Crystal record: Zr2Ta3Nb3O12 (P1)

Zr2Ta3Nb3O12 was modelled from ZrNb3O6 (R-3; itself a constructed crystal) by replacing 50% of the Nb by Ta in an ordered pattern.

How was it computed?
We optimised the atoms and lattice with plane-wave r2SCAN in our DFT code. We then ran the hybrid HSE06 (our DFT code) on the result.

Computing times, on virtual CPUs of a shared AMD EPYC server
Method | k-points | One run
r2SCAN (our DFT code) | 3×3×3 | 1.7 min on 1 CPU
r2SCAN+D3(BJ)-ATM (our DFT code) | 3×3×3 | 57 s on 1 CPU
MS1 (VASP) | 3×3×3 | not given
HSE06 (our DFT code) | 2×2×2 | 63 s on 1 CPU
DSH (VASP) | 2×2×2 | not given
One run is the wall time to compute the 20-atom cell from scratch, at fixed geometry with those k-points, plus any analysis of its bands, orbitals and charges, which differs between methods. One run of DSH (VASP) leaves out the run for its permittivity.

What does the calculation predict?
Property | Method and value
Band gap (eV) | r2SCAN gives 1.19, HSE06 gives 1.89
Formation energy (eV/atom) | r2SCAN gives −2.875
Volume per atom (Å³) | r2SCAN gives 14.03
Mean static permittivity | r2SCAN gives 13.7

In r2SCAN the gap is indirect; the valence edge is mainly Ta d and Nb d.

What is known of its stability?
At 0 K, r2SCAN finds no imaginary vibration at the zone centre. Its r2SCAN energy of mixing from ZrNb3O6 and ZrTa3O6 in the R-3 structure is −4 meV/atom.

Where are the atoms?
The crystal is triclinic (P1). Its primitive cell in POSCAR format:
Zr2Ta3Nb3O12
1.0
4.101 2.3558 4.8493
-4.084 2.3339 4.8456
-0.0104 -4.7184 4.8614
O Zr Ta Nb
12 2 3 3
Direct
0.6909 0.8599 0.4671
0.3088 0.1399 0.5327
0.4652 0.6967 0.8553
0.5327 0.3053 0.1478
0.8542 0.4694 0.6944
0.1486 0.5324 0.3019
0.9085 0.2493 0.3288
0.0922 0.7512 0.6715
0.3284 0.9098 0.2527
0.672 0.0883 0.7456
0.2516 0.3265 0.9115
0.7451 0.6729 0.0881
0.2206 0.2243 0.2229
0.7803 0.775 0.7758
0.4452 0.6097 0.2138
0.6089 0.2134 0.4463
0.3914 0.7865 0.5557
0.5554 0.3897 0.7872
0.2136 0.4436 0.6101
0.7863 0.5561 0.3907